Relaxed point defects in K3OBr (Pm-3m)

Each is one defect in a periodic cell, named by the atoms that it adds and removes. Nearby atoms may have rearranged, and its site needn't be the most stable one. Unless it was free, the lattice is the bulk crystal's, which may come from another functional.

One O vacancy (Br10K30O9, charge +2), relaxed in r2SCAN+rVV10:
49
Lattice="-5.1492 0 -10.2984 5.1492 -10.2984 0 -10.2984 0 5.1492" pbc="T T T"
K -5.118 -7.725 -7.767
K -7.757 -0.007 -7.764
O -2.536 -7.712 -7.739
K -0.118 -7.723 -7.742
K -2.623 -5.126 -7.733
O -7.737 -2.574 -7.725
K -5.173 -2.588 -7.746
Br 0.126 -10.17 -5.286
K -7.699 -7.721 -5.265
K -2.577 -7.729 -5.152
K -12.883 -2.603 -5.163
K -7.722 -2.554 -5.168
K -2.576 -2.596 -5.135
Br -10.159 -10.159 -5.022
Br -5.268 -10.167 -5.011
Br -10.162 -5.284 -5.014
Br -5.265 -5.285 -5.02
K -5.028 -7.721 -2.559
O -2.611 -7.739 -2.565
K -7.707 -5.032 -2.583
K -10.3 -2.592 -2.577
O -7.715 -2.611 -2.583
K -5.123 -2.556 -2.554
O -2.558 -2.578 -2.578
K 0.008 -2.575 -2.552
O -12.881 -2.543 -2.571
K -12.877 -0.122 -2.575
K -7.694 -0.029 -2.564
K -0.029 -7.736 -2.545
K -2.527 -5.144 -2.54
K -2.582 -0.011 -2.549
Br -5.281 -10.167 -0.14
Br -10.175 -5.287 -0.141
Br -5.28 -5.289 -0.13
Br -0.004 -10.29 -0.012
K -2.532 -7.732 0.031
K 2.538 -7.72 -0.037
Br 0.007 -5.161 0.004
K -7.713 -2.554 0.009
K -2.576 -2.576 -0.002
K -7.741 -7.728 0.111
O -7.733 -7.724 2.528
K -2.567 -5.139 2.542
K -5.147 -7.725 2.573
O -2.562 -7.726 2.616
K -7.747 -5.14 2.589
O -7.722 -2.576 2.572
K -5.153 -2.566 2.553
K -7.701 -0.012 2.555

One O vacancy (Br10K30O9, charge +1, atomic moments summing to 0.6 μB), relaxed in r2SCAN+rVV10:
49
Lattice="-5.1492 0 -10.2984 5.1492 -10.2984 0 -10.2984 0 5.1492" pbc="T T T"
K -5.133 -7.723 -7.756
O -2.56 -7.723 -7.733
K -0.097 -7.72 -7.742
K -2.621 -5.14 -7.721
O -7.731 -2.578 -7.727
K -5.164 -2.592 -7.73
O -2.58 -2.566 -7.722
K -7.756 -0.01 -7.748
Br 0.046 -10.252 -5.201
K -7.703 -7.726 -5.246
K -2.575 -7.73 -5.152
K -12.871 -2.61 -5.16
K -7.72 -2.54 -5.163
Br -5.193 -10.255 -5.099
Br -10.245 -10.248 -5.108
Br -10.249 -5.199 -5.101
Br -5.192 -5.198 -5.102
K -2.575 -2.609 -5.141
K -5.048 -7.722 -2.559
O -2.586 -7.727 -2.572
K -0.014 -7.74 -2.551
K -7.709 -5.053 -2.581
K -2.527 -5.142 -2.563
K -10.298 -2.59 -2.577
O -7.716 -2.588 -2.581
K -5.131 -2.552 -2.573
O -2.563 -2.575 -2.577
K -12.873 -0.101 -2.576
K -7.697 -0.014 -2.576
K -2.569 -0.008 -2.55
Br -5.196 -10.25 -0.05
Br -10.252 -5.196 -0.057
K -2.542 -7.731 0.016
K 2.549 -7.718 -0.022
Br -5.198 -5.203 -0.044
Br 0.003 -5.154 0.002
K -2.576 -2.579 -0.003
K -7.723 -2.547 0.007
Br -5.149 0.001 -0.005
K -7.739 -7.725 0.09
K -2.576 -5.144 2.546
O -7.727 -7.724 2.554
K -5.147 -7.723 2.572
O -2.568 -7.726 2.589
K -7.737 -5.142 2.589
K -10.292 -2.557 2.583
O -7.722 -2.576 2.573
K -5.151 -2.588 2.566
K -7.711 -0.01 2.555

One interstitial O atom (Br10K30O11, charge -2), relaxed in r2SCAN+rVV10:
51
Lattice="-5.1492 0 -10.2984 5.1492 -10.2984 0 -10.2984 0 5.1492" pbc="T T T"
K -5.106 -2.447 -7.998
K -2.549 -5.163 -7.811
O -2.583 -7.717 -7.742
K -7.76 -5.135 -7.672
O -7.721 -2.58 -7.714
K -7.707 0.001 -7.735
O -2.563 -2.658 -7.646
K -5.2 -7.901 -7.41
O -7.629 -10.289 -5.15
Br 0.094 -10.279 -5.179
K -2.303 -7.701 -5.184
Br -10.299 -5.149 -5.15
K -12.918 -2.452 -5.161
K -7.399 -2.543 -5.169
Br -4.3 -10.266 -5.1
K -7.715 -7.827 -5.145
Br -5.089 -5.181 -5.12
Br 0.003 -5.138 -5.094
K -2.412 -2.556 -5.145
K -10.273 -7.942 -2.854
K -5.162 -7.873 -2.851
K -10.32 -2.288 -2.913
K -7.714 -10.291 -2.673
O -2.547 -7.709 -2.595
O 2.579 -7.735 -2.552
K 0.024 -7.473 -2.615
K -2.587 -5.152 -2.572
K -7.973 -5.129 -2.563
O -7.732 -2.562 -2.601
O -2.607 -2.591 -2.562
K -2.794 -0.018 -2.617
K -2.331 -10.282 -2.537
O -7.734 -7.627 -2.488
K -5.175 -2.816 -2.544
K 0.004 -2.474 -2.349
Br -5.146 -5.155 -0.058
Br -0.756 -0.043 -0.06
K -7.537 -7.764 0.012
K -2.727 -7.752 -0.015
K 2.25 -7.771 0.014
Br -0.063 -5.114 -0.04
K -2.834 -2.592 0.028
K -7.894 -2.527 -0.019
Br -10.3 0 -0.001
Br -5.224 -0.026 0.025
O -2.589 -7.641 2.488
O -7.718 -2.67 2.485
K -7.464 -5.166 2.564
K -7.753 -0.007 2.673
K -5.133 -7.981 2.872
K -5.18 -2.324 2.878

One interstitial O atom (Br10K30O11, charge -1, atomic moments summing to 0.8 μB), relaxed in r2SCAN+rVV10:
51
Lattice="-5.1492 0 -10.2984 5.1492 -10.2984 0 -10.2984 0 5.1492" pbc="T T T"
K -2.482 -10.252 -7.83
O -2.47 -7.638 -7.772
K -5.076 -7.566 -7.664
K -5.272 -2.903 -7.692
O -7.881 -2.572 -7.674
O -2.707 -2.649 -7.68
K -2.158 -5.098 -7.484
Br -4.302 -9.881 -5.163
K -7.158 -8.201 -5.151
K -2.162 -7.594 -5.159
Br -10.458 -5.075 -5.183
K -13.185 -2.934 -5.164
Br -5.077 -0.024 -5.168
Br -5.156 -5.144 -5.077
K -7.558 -2.386 -5.149
K -2.518 -2.379 -5.14
O -11.927 -0.696 -5.149
K -10.238 -7.765 -3.078
K -10.481 -2.048 -3.12
K -13.209 -0.102 -2.841
K -7.894 -5.156 -2.699
K -2.283 -10.241 -2.559
O -7.717 -7.76 -2.646
K -2.718 -5.14 -2.567
O -7.865 -2.54 -2.612
K 2.38 -10.277 -2.476
K -5.087 -7.823 -2.531
O -2.485 -7.688 -2.538
K 0.054 -7.371 -2.494
K -5.267 -2.75 -2.538
K -0.124 -2.706 -2.468
O -2.699 -2.558 -2.548
Br -5.109 -5.303 -0.181
K -7.755 -7.895 -0.074
K -8.077 -2.452 -0.051
Br -0.259 -0.125 -0.072
Br -0.006 -10.186 0.048
K 2.386 -7.485 -0.028
Br -5.192 -10.237 0.067
K -2.567 -7.779 0.075
Br -0.25 -5.17 0.069
Br -10.214 -5.117 0.113
K -2.917 -2.603 0.074
K -7.342 -5.139 2.193
O -7.701 -7.688 2.548
O -7.841 -2.669 2.505
K -5.145 -7.926 2.71
O -2.557 -7.735 2.658
K -2.908 -5.17 2.734
K -7.888 -0.082 2.752
K -5.341 -2.098 3.107

One interstitial Br atom (Br11K30O10, charge -1), relaxed in r2SCAN+rVV10:
51
Lattice="-5.1492 0 -10.2984 5.1492 -10.2984 0 -10.2984 0 5.1492" pbc="T T T"
O -2.563 -7.713 -7.772
K -7.471 -0.043 -7.85
K -5.216 -2.84 -7.699
O -7.808 -2.638 -7.735
O -2.623 -2.592 -7.713
K -2.384 -5.142 -7.62
K -5.191 -8.05 -7.36
Br -6.882 -10.148 -5.166
K -2.212 -7.645 -5.186
K -7.693 -7.176 -5.152
Br -4.987 -5.202 -5.195
K -7.627 -2.959 -5.159
K -2.413 -2.553 -5.154
Br 0.222 -10.29 -5.054
Br -10.384 -5.101 -5.127
K -13.255 -2.703 -5.144
Br -8.776 -0.069 -5.12
Br -0.027 -5.076 -5.021
K -5.153 -8.137 -2.95
K -10.302 -7.836 -2.979
K -10.329 -2.08 -2.969
K -5.208 -2.803 -2.766
O -7.766 -7.658 -2.562
O -2.559 -7.741 -2.573
K 0.01 -7.417 -2.624
O -7.77 -2.609 -2.562
O -2.661 -2.591 -2.579
K 2.436 -10.295 -2.545
O 2.565 -7.674 -2.542
K -2.784 -5.192 -2.542
K -0.09 -2.754 -2.495
K -7.239 -0.017 -2.498
K -8.017 -10.291 -2.371
K -7.987 -5.139 -2.202
Br -5.237 -5.154 -0.147
Br -0.379 -0.171 -0.112
Br -10.389 -0.014 -0.051
K -7.554 -7.796 0.01
K -2.706 -7.79 -0.017
K 2.123 -7.631 0.026
Br -0.192 -5.139 -0.046
K -7.779 -2.485 0.003
K -2.888 -2.49 -0.005
Br -0.06 -10.257 0.132
K -2.844 -5.15 2.166
K -2.976 -10.281 2.385
K -7.376 -5.095 2.47
O -2.656 -7.662 2.563
O -7.778 -2.578 2.563
K -5.206 -7.855 2.963
K -5.225 -2.053 3.017

One interstitial K atom (Br10K31O10, charge +1), relaxed in r2SCAN+rVV10:
51
Lattice="-5.1492 0 -10.2984 5.1492 -10.2984 0 -10.2984 0 5.1492" pbc="T T T"
K -2.663 -10.25 -7.793
K -0.043 -7.868 -7.771
O -2.583 -7.6 -7.772
O -7.751 -2.572 -7.794
K -5.148 -7.649 -7.654
K -2.521 -5.085 -7.735
K -5.199 -2.447 -7.732
Br -4.827 -10.267 -5.277
K -2.551 -7.712 -5.151
K -7.748 -7.089 -5.158
Br -5.102 -5.104 -5.207
K -2.512 -3.004 -5.201
K -7.708 -2.578 -5.192
Br -0.31 -10.296 -5.064
Br -10.385 -5.091 -5.058
K -13.011 -3.005 -5.122
K -7.78 -10.217 -4.18
K -5.131 -7.768 -2.678
K -0.027 -7.67 -2.665
K -5.192 -2.677 -2.696
O -2.604 -2.552 -2.721
K -10.297 -2.353 -2.672
K 2.314 -10.279 -2.575
O -7.735 -8.066 -2.644
O -7.759 -2.659 -2.568
O -12.898 -2.116 -2.626
O -2.587 -7.706 -2.546
K -7.888 -5.174 -2.522
K -7.656 -0.017 -2.539
K -2.541 -5.139 -2.388
K -7.718 -10.268 -1.162
Br 4.703 -10.287 -0.102
K 2.455 -7.705 -0.069
K -7.627 -7.296 -0.059
Br -10.275 -5.167 -0.072
Br -5.182 -5.068 -0.075
K -2.747 -2.446 -0.082
Br -0.03 -10.259 -0.018
K -2.544 -7.789 0.039
Br -0.016 -5.204 -0.007
K -7.683 -2.541 0.033
Br -4.816 -10.283 0.086
K -2.609 -5.124 2.246
O -7.74 -7.705 2.431
K -2.364 -10.274 2.486
K -7.738 -5.123 2.54
K -5.171 -7.932 2.625
K -10.329 -2.332 2.566
O -2.593 -7.704 2.695
K -5.159 -2.591 2.705
O -7.746 -2.534 2.689

O in place of one K atom (Br10K29O11, charge -1), loosely relaxed in r2SCAN+rVV10:
50
Lattice="-5.1492 0 -10.2984 5.1492 -10.2984 0 -10.2984 0 5.1492" pbc="T T T"
K -2.183 -10.207 -7.741
O -1.257 -7.717 -7.739
O -2.777 -7.629 -7.74
K -1.929 -5.161 -7.658
O -7.592 -2.511 -7.736
K -5.224 -7.595 -7.559
K -5.055 -3.012 -7.638
Br -4.945 -10.243 -5.36
Br -10.289 -4.918 -5.339
K -2.072 -7.822 -5.218
K -12.897 -2.624 -5.161
K -7.696 -2.576 -5.153
K -2.439 -2.438 -5.156
K -8.201 -7.683 -5.063
Br -5.139 -5.197 -5.134
Br -5.12 -0.251 -4.953
Br 0.056 -5.054 -4.879
K -5.078 -7.863 -2.832
K -2.598 -5.194 -2.687
K -10.309 -1.977 -2.714
K -8.456 -10.183 -2.618
O -7.568 -7.799 -2.57
O -2.437 -7.781 -2.608
K -8.253 -5.303 -2.572
K -5.189 -2.902 -2.598
O -7.794 -2.671 -2.576
O -2.588 -2.61 -2.587
O -12.818 -2.529 -2.584
K -7.428 -0.053 -2.497
K -2.739 -0.029 -2.479
K 0.109 -7.557 -2.193
K -8.162 -7.785 -0.089
K -2.594 -7.69 -0.013
Br -5.035 -5.107 0.038
Br -0.043 -5.123 0.037
K -7.747 -2.646 -0.009
K -2.495 -2.605 -0.01
Br -10.103 -0.075 0.035
Br 0.03 -10.268 0.051
K 3.099 -7.687 0.06
K -5.175 -7.894 2.191
K -7.505 -5.147 2.49
K -5.052 -2.36 2.527
K -2.492 -10.288 2.6
O -7.68 -7.738 2.573
O -2.624 -7.693 2.616
K -2.732 -5.115 2.592
K -10.264 -2.59 2.572
O -7.649 -2.572 2.57
Br -10.307 -0.147 4.877

Br in place of one K atom (Br11K29O10, charge -2), relaxed in r2SCAN+rVV10:
50
Lattice="-5.1492 0 -10.2984 5.1492 -10.2984 0 -10.2984 0 5.1492" pbc="T T T"
K -2.39 -10.115 -7.705
Br -0.039 -7.771 -7.715
O -3.258 -7.679 -7.679
K -2.335 -5.282 -7.691
K -5.14 -2.693 -7.741
O -2.585 -2.572 -7.728
O -7.7 -2.472 -7.727
K -5.514 -7.662 -6.849
K -2.001 -7.745 -5.314
Br -10.34 -4.875 -5.337
K -12.889 -2.593 -5.152
K -2.584 -2.556 -5.153
Br -5.144 -4.879 -5.121
K -7.72 -2.562 -5.144
Br -10.294 -0.244 -5.147
K -8.395 -7.726 -4.99
Br -5.128 -0.262 -4.918
K -4.83 -7.754 -3.343
K -7.991 -10.164 -2.606
O -2.376 -7.758 -2.631
O -7.129 -7.743 -2.646
K -8.024 -5.327 -2.624
K -2.561 -5.16 -2.586
O -7.768 -2.679 -2.568
O -2.599 -2.592 -2.575
K -0.004 -2.576 -2.586
K -10.329 -2.44 -2.563
K -7.643 -0.057 -2.558
K -2.656 -0.014 -2.557
K -5.188 -2.754 -2.526
K 0.105 -7.662 -2.173
K -8.022 -7.732 -0.224
Br -0.043 -0.233 -0.227
Br -0.096 -4.991 -0.084
Br -5.232 -0.143 -0.105
K -2.513 -7.711 0.014
K -7.725 -2.644 -0.002
K -2.577 -2.529 -0.002
Br -5.058 -5.009 0.103
Br -10.195 -0.158 0.055
K 2.812 -7.706 0.213
Br -10.281 -4.939 0.203
K -5.257 -7.798 2.09
K -5.125 -2.398 2.539
K -2.592 -10.286 2.581
O -7.722 -7.723 2.561
O -2.792 -7.689 2.641
K -7.642 -5.137 2.563
K -2.685 -5.09 2.592
O -7.706 -2.557 2.569

K in place of one O atom (Br10K31O9, charge +1), relaxed in r2SCAN+rVV10:
50
Lattice="-5.1492 0 -10.2984 5.1492 -10.2984 0 -10.2984 0 5.1492" pbc="T T T"
K -5.232 -7.775 -7.829
K -7.887 -0.075 -7.757
O -2.76 -7.82 -7.68
K -0.418 -7.752 -7.731
K -2.788 -5.251 -7.677
O -2.581 -2.787 -7.716
K -5.202 -2.681 -7.708
O -7.75 -2.61 -7.739
K -7.689 -7.705 -5.571
Br 0.099 -10.233 -5.237
K -2.605 -7.751 -5.15
K -12.871 -2.701 -5.168
K -7.729 -2.468 -5.188
Br -10.21 -10.241 -5.066
Br -5.275 -10.217 -5.068
Br -10.218 -5.236 -5.084
Br -5.237 -5.217 -5.078
K -2.572 -2.677 -5.125
K -2.447 -10.211 -2.622
K -7.736 -7.762 -2.602
O -2.388 -7.635 -2.629
K -2.35 -5.078 -2.592
K -7.604 -4.732 -2.576
K -10.293 -2.624 -2.577
O -2.54 -2.544 -2.575
O -7.708 -2.386 -2.595
K -5.087 -2.437 -2.604
K -12.915 -0.444 -2.591
K 0.087 -7.717 -2.496
K -4.731 -7.612 -2.501
O 2.63 -7.717 -2.407
K -2.46 -0.011 -2.441
Br -5.212 -10.219 -0.081
K -2.443 -7.732 -0.078
Br -10.171 -5.235 -0.091
Br -5.214 -5.18 -0.065
Br 0.006 -5.153 -0.002
K -2.579 -2.595 -0.01
K -7.719 -2.47 0.006
Br -5.141 -0.004 -0.016
K 2.506 -7.716 0.064
K -7.76 -7.734 0.397
O -2.625 -7.735 2.386
K -2.671 -5.14 2.428
K -7.748 -0.032 2.494
K -5.145 -7.723 2.554
K -7.699 -5.124 2.643
O -7.722 -2.577 2.569
K -5.169 -2.62 2.576
K -10.273 -2.519 2.568

K in place of one O atom (Br10K31O9, charge +3), relaxed in r2SCAN+rVV10:
50
Lattice="-5.1492 0 -10.2984 5.1492 -10.2984 0 -10.2984 0 5.1492" pbc="T T T"
K -7.813 -0.075 -7.867
K -5.216 -7.779 -7.823
K -5.197 -2.656 -7.785
O -2.734 -7.825 -7.683
K -0.402 -7.813 -7.728
K -2.743 -5.246 -7.701
O -2.582 -2.767 -7.705
O -7.763 -2.615 -7.736
K -7.726 -7.698 -5.544
Br 0.266 -10.081 -5.373
K -2.565 -7.77 -5.155
K -12.84 -2.663 -5.161
K -7.694 -2.535 -5.195
K -2.598 -2.572 -5.118
Br -5.367 -5.345 -4.983
Br -10.052 -10.103 -4.928
Br -5.476 -9.993 -4.825
Br -10.014 -5.446 -4.83
K -7.745 -7.738 -2.571
K -4.76 -7.609 -2.597
O -2.422 -7.632 -2.63
K -7.618 -4.738 -2.619
K -10.295 -2.617 -2.574
O -2.526 -2.535 -2.579
O -7.706 -2.395 -2.605
K -12.925 -0.425 -2.566
K 2.591 -10.294 -2.452
K -2.509 -10.211 -2.52
K 0.067 -7.721 -2.493
K -2.457 -5.082 -2.513
K -5.094 -2.469 -2.531
O 2.629 -7.706 -2.424
K 0.025 -2.524 -2.406
Br -5.406 -10.008 -0.334
Br -9.936 -5.471 -0.348
Br -5.367 -5.332 -0.227
K -2.484 -7.744 -0.064
Br -0.006 -5.12 -0.004
K -2.593 -2.619 -0.011
K -7.737 -2.526 0.005
Br -5.148 -0.039 -0.012
K 2.496 -7.647 0.054
K -7.683 -7.758 0.392
O -2.623 -7.746 2.42
K -5.168 -2.618 2.419
K -2.556 -5.156 2.486
K -7.804 -5.126 2.546
K -5.142 -7.711 2.572
O -7.722 -2.579 2.571
K -7.662 -0.031 2.569

K in place of one Br atom (Br9K31O10, charge +2), relaxed in r2SCAN+rVV10:
50
Lattice="-5.1492 0 -10.2984 5.1492 -10.2984 0 -10.2984 0 5.1492" pbc="T T T"
O -2.525 -7.775 -7.851
O -7.678 -2.543 -7.856
K -5.13 -7.779 -7.849
K 0.035 -7.643 -7.57
K -2.658 -5.169 -7.589
O -2.549 -2.58 -7.601
K -5.124 -2.503 -7.611
K -7.96 -0.006 -7.495
K -7.593 -5.15 -7.445
Br -0.231 -10.277 -5.234
K -2.602 -7.77 -5.154
K -7.763 -2.5 -5.16
K -7.428 -7.731 -5.052
Br -5.039 -5.159 -5.093
Br -10.174 -5.091 -5.148
Br -0.042 -5.145 -5.053
K -2.598 -2.865 -5.067
K -12.592 -2.68 -5.057
Br -10.294 -0.018 -5.082
K 2.632 -10.256 -3.834
K -7.544 -5.133 -2.731
K -2.63 -10.276 -2.593
O -2.522 -7.635 -2.567
K -2.504 -5.132 -2.616
O -7.663 -2.581 -2.587
K -10.23 -2.695 -2.466
K -5.112 -2.334 -2.501
O 2.675 -8.127 -2.406
K 0.03 -7.932 -2.438
O -7.694 -7.757 -2.447
K -5.086 -7.713 -2.391
O -2.483 -2.126 -2.402
K -12.542 -0.016 -2.416
K -2.326 -0.001 -0.788
Br -9.989 -0.031 -0.085
K -2.527 -7.721 0.046
K 2.659 -7.122 0.006
Br -5.24 -5.187 0.027
Br 0.028 -5.17 -0.027
K -2.642 -3.204 0.008
K -7.682 -2.569 0.007
K -7.817 -7.338 0.052
Br -5.399 -0.019 0.113
K -5.089 -7.549 2.454
K -10.26 -2.674 2.484
K -5.129 -2.619 2.505
K -7.646 -0.038 2.531
K -7.763 -5.178 2.57
O -2.56 -7.739 2.684
O -7.721 -2.653 2.671

K in place of one Br atom (Br9K31O10, charge +1, atomic moments summing to 0.3 μB), relaxed in r2SCAN+rVV10:
50
Lattice="-5.1492 0 -10.2984 5.1492 -10.2984 0 -10.2984 0 5.1492" pbc="T T T"
K -5.13 -7.818 -7.784
O -2.549 -7.733 -7.791
O -7.669 -2.579 -7.797
K -5.102 -2.324 -7.759
K 0.034 -7.818 -7.685
K -2.676 -5.152 -7.608
O -2.53 -2.577 -7.573
K -7.89 -0.004 -7.569
K -7.533 -5.157 -7.398
Br -0.274 -10.269 -5.194
K -7.722 -2.49 -5.153
K -7.634 -7.871 -5.06
K -2.566 -7.723 -5.142
Br -5.047 -5.194 -5.05
Br -10.215 -5.071 -5.147
K -2.608 -2.91 -5.056
K -12.713 -2.583 -5.063
Br -10.254 -0.013 -5.105
Br -0.044 -5.122 -5.022
K 2.612 -10.249 -3.893
K -7.582 -5.138 -2.767
K -2.637 -10.273 -2.601
K -2.497 -5.118 -2.58
O -7.666 -2.577 -2.575
O 2.646 -8.082 -2.482
K -5.093 -7.703 -2.458
O -2.519 -7.634 -2.549
K -10.236 -2.693 -2.473
K -5.115 -2.359 -2.457
O -2.507 -2.156 -2.455
K -12.612 -0.007 -2.503
K 0.027 -7.944 -2.419
O -7.681 -7.727 -2.421
K -2.22 -0.009 -0.884
Br -9.984 -0.031 -0.104
K 2.682 -7.216 0.028
Br -5.186 -5.175 0.015
Br 0.043 -5.198 -0.031
K -2.593 -3.141 0.038
K -7.683 -2.58 0.019
K -2.548 -7.733 0.055
K -7.812 -7.261 0.056
Br -5.336 -0.026 0.139
K -5.081 -7.621 2.517
K -7.766 -5.203 2.609
O -7.682 -2.679 2.64
K -10.238 -2.573 2.585
K -5.111 -2.633 2.553
K -7.69 -0.044 2.59
O -2.536 -7.719 2.658
